Relaxed structures from a DFT study of Mo((CH3)3CN)2(N(CH3)2)2 adsorbed on Si-terminated Mo3Si(110)

They can include metastable forms and reference structures, such as a clean host or a free molecule. Learned potentials proposed many of the starting structures, and made any amorphous part.

A slab (C12H30Mo73N4Si36), relaxed in rev-vdW-DF2 with the first 48 atoms held:
155
Lattice="14.6733 0 0 -4.8911 13.8341 0 0 0 27.5" pbc="T T F"
Si 7.337 0 6
Si 3.261 1.153 6
Si -0.815 2.306 6
Si 9.782 3.459 6
Si 5.706 4.611 6
Si 1.63 5.764 6
Si -2.446 6.917 6
Si 8.152 8.07 6
Si 4.076 9.223 6
Si 0 10.376 6
Si -4.076 11.528 6
Si 6.522 12.681 6
Mo 0.815 0.288 6.865
Mo 9.782 0.865 6.865
Mo 7.337 2.594 6.865
Mo 1.63 3.17 6.865
Mo -0.815 4.9 6.865
Mo 8.152 5.476 6.865
Mo 5.706 7.205 6.865
Mo 0 7.782 6.865
Mo -2.446 9.511 6.865
Mo 6.521 10.087 6.865
Mo 4.076 11.817 6.865
Mo -1.63 12.393 6.865
Mo 5.299 0.576 7.729
Mo 12.635 0.576 7.729
Mo 4.484 2.882 7.729
Mo 11.82 2.882 7.729
Mo 3.668 5.188 7.729
Mo 11.005 5.188 7.729
Mo 2.853 7.493 7.729
Mo 10.19 7.493 7.729
Mo 2.038 9.799 7.729
Mo 9.375 9.799 7.729
Mo 1.223 12.105 7.729
Mo 8.559 12.105 7.729
Mo 8.152 0.288 8.594
Mo 2.446 0.865 8.594
Mo 0 2.594 8.594
Mo 8.967 3.17 8.594
Mo 6.522 4.9 8.594
Mo 0.815 5.476 8.594
Mo -1.63 7.205 8.594
Mo 7.337 7.782 8.594
Mo 4.891 9.511 8.594
Mo -0.815 10.087 8.594
Mo -3.261 11.817 8.594
Mo 5.706 12.393 8.594
Si 10.58 1.145 9.433
Si 6.535 2.308 9.43
Si 2.432 3.456 9.43
Si -1.613 4.619 9.433
Si 8.935 5.767 9.436
Si 4.913 6.925 9.442
Si 0.808 8.065 9.419
Si 3.268 11.533 9.419
Si -0.837 12.673 9.442
Si -4.859 13.832 9.436
Si 11.397 9.233 9.471
Si 7.353 10.366 9.471
Mo 4.176 1.473 10.317
Mo 12.947 1.988 10.297
Mo 10.694 3.776 10.297
Mo 4.791 4.291 10.317
Mo 2.547 6.088 10.321
Mo 11.308 6.616 10.273
Mo 3.166 8.897 10.309
Mo 0.91 10.701 10.309
Mo 7.441 12.982 10.273
Mo 1.529 13.51 10.321
Mo 9.031 8.403 10.379
Mo 9.718 11.195 10.379
Mo 1.235 1.737 11.149
Mo 7.732 4.027 11.149
Mo -0.382 6.343 11.139
Mo -1.205 8.654 11.141
Mo 5.281 10.944 11.141
Mo 4.458 13.255 11.139
Mo 8.55 1.727 11.158
Mo 0.417 4.037 11.158
Mo 6.92 6.338 11.173
Mo 6.128 8.649 11.194
Mo -2.052 10.949 11.194
Mo -2.843 13.26 11.173
Mo 9.696 5.989 12.025
Mo 9.053 13.608 12.026
Mo 11.346 1.417 12.088
Mo 5.781 2.035 12.112
Mo 3.186 3.728 12.112
Mo 12.295 4.347 12.089
Mo 4.151 6.654 12.11
Mo 1.557 8.329 12.103
Mo 2.519 11.269 12.103
Mo -0.075 12.944 12.111
Mo 10.735 8.969 12.274
Mo 8.014 10.63 12.275
Si 12.18 6.846 12.58
Si 6.569 12.752 12.58
Si 3.344 1.198 12.683
Si 13.776 2.286 12.671
Si 9.865 3.477 12.671
Si 5.624 4.566 12.683
Si 1.709 5.795 12.694
Si 3.977 9.195 12.673
Si 0.099 10.403 12.672
Si 2.367 13.803 12.694
Si 8.181 8.005 12.88
Si 10.569 11.593 12.881
H 6.131 9.365 14.407
H -2.052 10.232 14.407
N 11.213 8.66 14.515
Mo 9.376 9.797 14.457
N 7.54 10.936 14.514
H 0.835 0.332 14.593
H 8.127 5.428 14.584
H 5.869 6.934 14.56
H -1.792 12.668 14.563
N 8.294 8.135 14.691
H -1.346 8.621 14.677
H 5.426 10.976 14.68
N 10.457 11.46 14.692
H 10.354 6.763 14.871
C -2.198 9.283 14.922
C 6.278 10.314 14.924
H 8.4 12.833 14.868
H 12.104 6.836 15.176
H 6.65 12.761 15.176
C 11.151 7.397 15.258
C 7.603 12.2 15.256
C 8.223 5.798 15.619
C 6.159 7.152 15.6
C -2.081 12.444 15.602
C -4.147 13.794 15.627
C 7.698 7.25 15.73
C -3.62 12.343 15.733
H 9.266 5.695 15.937
H 5.648 8.065 15.924
H -1.568 11.531 15.921
H 14.376 0.061 15.951
H -2.192 9.447 16.017
H 6.274 10.148 16.018
H 5.794 6.326 16.228
H -1.717 13.267 16.235
H 1.351 0.616 16.269
H 7.618 5.142 16.262
H 10.984 7.598 16.333
H 7.773 11.999 16.332
C 8.041 7.818 17.115
C -3.961 11.77 17.118
H 7.655 8.844 17.22
H -3.571 10.746 17.221
H 9.128 7.836 17.282
H 9.626 11.748 17.284
H 7.586 7.202 17.906
H -3.508 12.387 17.909

A slab (C12H30Mo73N4Si36), relaxed in rev-vdW-DF2 with the first 48 atoms held:
155
Lattice="14.6733 0 0 -4.8911 13.8341 0 0 0 27.5" pbc="T T F"
Si 7.337 0 6
Si 3.261 1.153 6
Si -0.815 2.306 6
Si 9.782 3.459 6
Si 5.706 4.611 6
Si 1.63 5.764 6
Si -2.446 6.917 6
Si 8.152 8.07 6
Si 4.076 9.223 6
Si 0 10.376 6
Si -4.076 11.528 6
Si 6.522 12.681 6
Mo 0.815 0.288 6.865
Mo 9.782 0.865 6.865
Mo 7.337 2.594 6.865
Mo 1.63 3.17 6.865
Mo -0.815 4.9 6.865
Mo 8.152 5.476 6.865
Mo 5.706 7.205 6.865
Mo 0 7.782 6.865
Mo -2.446 9.511 6.865
Mo 6.521 10.087 6.865
Mo 4.076 11.817 6.865
Mo -1.63 12.393 6.865
Mo 5.299 0.576 7.729
Mo 12.635 0.576 7.729
Mo 4.484 2.882 7.729
Mo 11.82 2.882 7.729
Mo 3.668 5.188 7.729
Mo 11.005 5.188 7.729
Mo 2.853 7.493 7.729
Mo 10.19 7.493 7.729
Mo 2.038 9.799 7.729
Mo 9.375 9.799 7.729
Mo 1.223 12.105 7.729
Mo 8.559 12.105 7.729
Mo 8.152 0.288 8.594
Mo 2.446 0.865 8.594
Mo 0 2.594 8.594
Mo 8.967 3.17 8.594
Mo 6.522 4.9 8.594
Mo 0.815 5.476 8.594
Mo -1.63 7.205 8.594
Mo 7.337 7.782 8.594
Mo 4.891 9.511 8.594
Mo -0.815 10.087 8.594
Mo -3.261 11.817 8.594
Mo 5.706 12.393 8.594
Si 0.018 0.002 9.436
Si 10.581 1.15 9.439
Si 6.534 2.311 9.431
Si 2.434 3.456 9.43
Si -1.613 4.634 9.433
Si 4.909 6.921 9.436
Si 0.802 8.061 9.43
Si -3.245 9.218 9.44
Si 7.328 10.36 9.442
Si 3.275 11.534 9.429
Si -0.83 12.677 9.434
Si 8.965 5.765 9.465
Mo 4.174 1.478 10.318
Mo 12.95 1.979 10.302
Mo 10.679 3.815 10.296
Mo 4.798 4.291 10.314
Mo 2.545 6.091 10.321
Mo 9.057 8.344 10.33
Mo 3.163 8.899 10.322
Mo 0.915 10.699 10.311
Mo 9.694 11.193 10.296
Mo 7.437 12.992 10.31
Mo 1.531 13.513 10.317
Mo 11.3 6.611 10.352
Mo 8.547 1.72 11.146
Mo 6.1 8.643 11.143
Mo -1.211 8.651 11.149
Mo 1.233 1.734 11.154
Mo 0.419 4.037 11.154
Mo 7.745 4.031 11.171
Mo -0.398 6.348 11.155
Mo 6.935 6.334 11.188
Mo -2.039 10.951 11.162
Mo 5.293 10.951 11.153
Mo -2.85 13.259 11.157
Mo 4.476 13.252 11.155
Mo 12.339 4.365 12.03
Mo 11.361 1.42 12.097
Mo 5.777 2.046 12.113
Mo 3.185 3.722 12.107
Mo 4.143 6.656 12.115
Mo 1.557 8.336 12.11
Mo 8.044 10.668 12.081
Mo 2.519 11.268 12.107
Mo -0.072 12.949 12.111
Mo 9.067 13.575 12.088
Mo 10.679 8.952 12.159
Mo 9.63 5.914 12.425
Si 9.882 3.42 12.641
Si 3.341 1.182 12.691
Si 13.786 2.282 12.671
Si 5.616 4.579 12.682
Si 1.71 5.792 12.69
Si 8.174 8.079 12.726
Si 3.999 9.201 12.689
Si 0.084 10.419 12.671
Si 10.526 11.492 12.68
Si 6.594 12.74 12.672
Si 2.365 13.81 12.69
Si -2.458 6.951 12.757
H 8.483 10.488 14.244
H 6.672 10.132 14.336
N 9.653 5.946 14.543
N 7.951 8.436 14.517
H 8.144 3.457 14.59
N -2.242 7.109 14.582
Mo 10.226 7.808 14.617
H -1.664 9.151 14.643
H -0.302 7.978 14.674
C 7.678 9.865 14.711
H 12.309 5.008 14.793
H 5.901 7.995 14.822
H 10.737 3.445 15.011
H 7.179 4.873 15.002
H -0.728 5.69 15.012
H 7.013 6.62 15.031
C -1.331 8.179 15.028
C -1.803 5.854 15.212
C 6.893 7.689 15.209
C 7.991 4.228 15.359
C 9.293 4.996 15.655
H 7.724 10.14 15.777
C 10.366 3.919 15.932
H -3.325 11.4 15.946
N 10.46 8.867 16.023
H -1.33 8.207 16.126
H 9.583 11.478 16.15
H 7.651 3.725 16.278
H -1.963 5.893 16.302
H 6.923 7.896 16.291
H 9.911 3.127 16.545
H 11.217 4.324 16.49
C 10.526 11.233 16.658
H 8.319 6.503 16.935
C 9.142 5.782 16.971
C 10.539 9.773 17.146
H 10.068 6.332 17.195
H -1.953 9.824 17.329
H -4.025 11.924 17.506
H 8.394 9.646 17.596
H 8.948 5.078 17.795
C -2.826 9.521 17.923
C 9.359 9.507 18.103
H -2.729 8.457 18.187
H 9.4 8.477 18.485
H -2.828 10.112 18.851
H 9.399 10.2 18.957

A slab (C12H30Mo73N4Si36), relaxed in rev-vdW-DF2 with the first 48 atoms held:
155
Lattice="14.6733 0 0 -4.8911 13.8341 0 0 0 27.5" pbc="T T F"
Si 7.337 0 6
Si 3.261 1.153 6
Si -0.815 2.306 6
Si 9.782 3.459 6
Si 5.706 4.611 6
Si 1.63 5.764 6
Si -2.446 6.917 6
Si 8.152 8.07 6
Si 4.076 9.223 6
Si 0 10.376 6
Si -4.076 11.528 6
Si 6.522 12.681 6
Mo 0.815 0.288 6.865
Mo 9.782 0.865 6.865
Mo 7.337 2.594 6.865
Mo 1.63 3.17 6.865
Mo -0.815 4.9 6.865
Mo 8.152 5.476 6.865
Mo 5.706 7.205 6.865
Mo 0 7.782 6.865
Mo -2.446 9.511 6.865
Mo 6.521 10.087 6.865
Mo 4.076 11.817 6.865
Mo -1.63 12.393 6.865
Mo 5.299 0.576 7.729
Mo 12.635 0.576 7.729
Mo 4.484 2.882 7.729
Mo 11.82 2.882 7.729
Mo 3.668 5.188 7.729
Mo 11.005 5.188 7.729
Mo 2.853 7.493 7.729
Mo 10.19 7.493 7.729
Mo 2.038 9.799 7.729
Mo 9.375 9.799 7.729
Mo 1.223 12.105 7.729
Mo 8.559 12.105 7.729
Mo 8.152 0.288 8.594
Mo 2.446 0.865 8.594
Mo 0 2.594 8.594
Mo 8.967 3.17 8.594
Mo 6.522 4.9 8.594
Mo 0.815 5.476 8.594
Mo -1.63 7.205 8.594
Mo 7.337 7.782 8.594
Mo 4.891 9.511 8.594
Mo -0.815 10.087 8.594
Mo -3.261 11.817 8.594
Mo 5.706 12.393 8.594
Si 0.018 0.002 9.436
Si 10.581 1.15 9.439
Si 6.534 2.311 9.431
Si 2.434 3.456 9.43
Si -1.614 4.634 9.433
Si 4.909 6.921 9.436
Si 0.802 8.061 9.43
Si -3.245 9.219 9.44
Si 7.329 10.36 9.443
Si 3.275 11.534 9.428
Si -0.83 12.677 9.434
Si 8.965 5.765 9.466
Mo 4.175 1.478 10.318
Mo 12.95 1.979 10.302
Mo 10.679 3.815 10.296
Mo 4.798 4.291 10.314
Mo 2.545 6.091 10.321
Mo 9.057 8.345 10.329
Mo 3.163 8.899 10.321
Mo 0.915 10.699 10.31
Mo 9.695 11.193 10.298
Mo 7.438 12.991 10.31
Mo 1.531 13.513 10.317
Mo 11.3 6.612 10.351
Mo 8.548 1.72 11.146
Mo 6.1 8.643 11.143
Mo -1.211 8.65 11.149
Mo 1.233 1.734 11.154
Mo 0.419 4.036 11.153
Mo 7.746 4.031 11.171
Mo -0.397 6.348 11.154
Mo 6.934 6.333 11.186
Mo -2.039 10.951 11.162
Mo 5.293 10.951 11.153
Mo -2.85 13.259 11.157
Mo 4.476 13.252 11.155
Mo 12.339 4.364 12.03
Mo 11.361 1.42 12.097
Mo 5.777 2.046 12.113
Mo 3.185 3.722 12.107
Mo 4.143 6.656 12.114
Mo 1.556 8.336 12.11
Mo 8.041 10.668 12.083
Mo 2.52 11.268 12.106
Mo -0.072 12.949 12.111
Mo 9.067 13.575 12.088
Mo 10.679 8.953 12.161
Mo 9.632 5.914 12.426
Si 9.882 3.42 12.642
Si 3.341 1.182 12.691
Si 13.786 2.281 12.671
Si 5.616 4.579 12.683
Si 1.71 5.792 12.69
Si 8.173 8.076 12.722
Si 3.999 9.201 12.688
Si 0.085 10.42 12.67
Si 10.527 11.493 12.683
Si 6.593 12.741 12.672
Si 2.365 13.81 12.69
Si 12.215 6.947 12.758
H 6.669 10.123 14.284
H 8.48 10.495 14.272
N 9.653 5.958 14.539
N 7.953 8.436 14.513
H 8.154 3.458 14.601
N -2.235 7.113 14.579
Mo 10.226 7.825 14.609
H -1.63 9.143 14.57
H -0.286 7.958 14.698
C 7.662 9.864 14.701
H 12.312 5.016 14.81
H 5.905 7.984 14.814
H 10.745 3.459 15.015
H 7.184 4.874 14.998
H -0.724 5.697 15.024
H 7.023 6.616 15.033
C -1.323 8.187 15.009
C -1.799 5.865 15.221
C 6.897 7.685 15.205
C 7.998 4.236 15.363
C 9.298 5.008 15.654
H 7.654 10.126 15.77
H -3.337 11.438 15.82
C 10.372 3.933 15.934
N 10.525 8.896 15.995
H -1.355 8.268 16.106
H 7.657 3.74 16.285
H -1.959 5.914 16.311
H 6.923 7.898 16.286
H -1.928 10.522 16.409
H 9.916 3.141 16.547
H 11.221 4.339 16.495
C -2.918 10.905 16.688
H 8.328 6.522 16.933
H 9.093 11.107 16.904
C 9.15 5.8 16.968
C 10.808 9.766 17.114
H 10.078 6.349 17.185
H -2.789 11.622 17.513
C 9.497 10.39 17.632
H 8.958 5.1 17.795
H 8.747 9.611 17.832
H -2.324 8.435 17.925
C 11.432 8.94 18.256
H 10.724 8.175 18.606
H 9.693 10.934 18.569
H -2.987 9.594 19.104

A slab (C12H30Mo73N4Si36), relaxed in rev-vdW-DF2 with the first 48 atoms held:
155
Lattice="14.6733 0 0 -4.8911 13.8341 0 0 0 27.5" pbc="T T F"
Si 7.337 0 6
Si 3.261 1.153 6
Si -0.815 2.306 6
Si 9.782 3.459 6
Si 5.706 4.611 6
Si 1.63 5.764 6
Si -2.446 6.917 6
Si 8.152 8.07 6
Si 4.076 9.223 6
Si 0 10.376 6
Si -4.076 11.528 6
Si 6.522 12.681 6
Mo 0.815 0.288 6.865
Mo 9.782 0.865 6.865
Mo 7.337 2.594 6.865
Mo 1.63 3.17 6.865
Mo -0.815 4.9 6.865
Mo 8.152 5.476 6.865
Mo 5.706 7.205 6.865
Mo 0 7.782 6.865
Mo -2.446 9.511 6.865
Mo 6.521 10.087 6.865
Mo 4.076 11.817 6.865
Mo -1.63 12.393 6.865
Mo 5.299 0.576 7.729
Mo 12.635 0.576 7.729
Mo 4.484 2.882 7.729
Mo 11.82 2.882 7.729
Mo 3.668 5.188 7.729
Mo 11.005 5.188 7.729
Mo 2.853 7.493 7.729
Mo 10.19 7.493 7.729
Mo 2.038 9.799 7.729
Mo 9.375 9.799 7.729
Mo 1.223 12.105 7.729
Mo 8.559 12.105 7.729
Mo 8.152 0.288 8.594
Mo 2.446 0.865 8.594
Mo 0 2.594 8.594
Mo 8.967 3.17 8.594
Mo 6.522 4.9 8.594
Mo 0.815 5.476 8.594
Mo -1.63 7.205 8.594
Mo 7.337 7.782 8.594
Mo 4.891 9.511 8.594
Mo -0.815 10.087 8.594
Mo -3.261 11.817 8.594
Mo 5.706 12.393 8.594
Si 0.016 0.006 9.433
Si 10.583 1.148 9.429
Si 6.529 2.322 9.438
Si 2.432 3.471 9.449
Si -1.628 4.611 9.417
Si 8.952 5.759 9.425
Si 4.892 6.917 9.442
Si 0.813 8.052 9.45
Si -3.243 9.229 9.432
Si 7.326 10.372 9.428
Si 3.279 11.521 9.439
Si -0.827 12.678 9.441
Mo 4.153 1.519 10.314
Mo 12.941 1.978 10.315
Mo 10.693 3.781 10.316
Mo 4.763 4.335 10.334
Mo 11.312 6.595 10.313
Mo 9.069 8.396 10.303
Mo 3.17 8.845 10.334
Mo 0.925 10.654 10.313
Mo 9.69 11.207 10.319
Mo 7.438 13.005 10.316
Mo 1.532 13.511 10.304
Mo 2.547 6.088 10.38
Mo 0.371 4.002 11.124
Mo 7.756 4.041 11.143
Mo -0.455 6.343 11.123
Mo 5.316 10.957 11.145
Mo 1.224 1.727 11.166
Mo 8.567 1.729 11.153
Mo 6.932 6.347 11.158
Mo 6.122 8.645 11.156
Mo -1.221 8.65 11.166
Mo -2.034 10.954 11.156
Mo -2.849 13.259 11.156
Mo 4.492 13.263 11.153
Mo 11.331 1.412 12.105
Mo 5.801 2.049 12.078
Mo 12.296 4.348 12.104
Mo 9.704 6.026 12.098
Mo 10.685 8.968 12.101
Mo 8.085 10.639 12.101
Mo 2.54 11.276 12.078
Mo -0.059 12.949 12.1
Mo 9.045 13.571 12.107
Mo 3.111 3.724 12.31
Mo 1.5 8.281 12.308
Mo 4.299 6.708 12.353
Si 5.65 4.545 12.642
Si 1.521 5.726 12.625
Si 3.992 9.24 12.642
Si 3.356 1.171 12.677
Si 13.767 2.268 12.683
Si 9.854 3.487 12.687
Si 12.136 6.889 12.682
Si 8.255 8.108 12.66
Si 0.086 10.423 12.675
Si 10.529 11.505 12.691
Si 6.603 12.707 12.686
Si 2.376 13.809 12.676
H 7.064 6.278 14.371
H 6.18 8.781 14.369
H 0.843 3.555 14.518
H -0.371 6.988 14.515
N 2.947 3.921 14.563
N 4.347 6.726 14.616
N 1.495 8.027 14.561
H 1.847 2.107 14.799
H -0.503 8.745 14.795
Mo 2.612 6.113 14.852
C 1.749 3.187 15.02
C 0.101 7.844 15.017
H 5.003 3.928 15.086
H 3.095 9.317 15.084
H 4.2 2.353 15.263
H 1.479 10.034 15.262
C 4.067 3.445 15.391
C 6.673 6.222 15.395
C 5.84 8.58 15.393
C 2.065 9.102 15.39
H 6.458 5.171 15.633
C 5.433 7.11 15.58
H 5.012 9.263 15.629
H 1.628 3.311 16.108
H 7.462 6.565 16.081
H 0.084 7.67 16.104
H 6.669 8.81 16.08
H 3.879 3.658 16.458
N 2.058 5.918 16.526
H 2.053 8.818 16.456
C 4.958 6.943 17.031
H -0.041 4.229 17.073
H -0.635 5.904 17.066
H 4.684 5.902 17.242
H 4.09 7.581 17.24
C -0.026 5.18 17.622
H 5.778 7.234 17.705
C 1.416 5.693 17.809
H 2.246 3.683 18.108
H 0.79 7.777 18.101
C 2.228 4.657 18.614
H -0.495 5.017 18.605
C 1.391 7.011 18.609
H 3.262 4.997 18.759
H 2.408 7.402 18.753
H 1.766 4.518 19.603
H 0.946 6.83 19.599
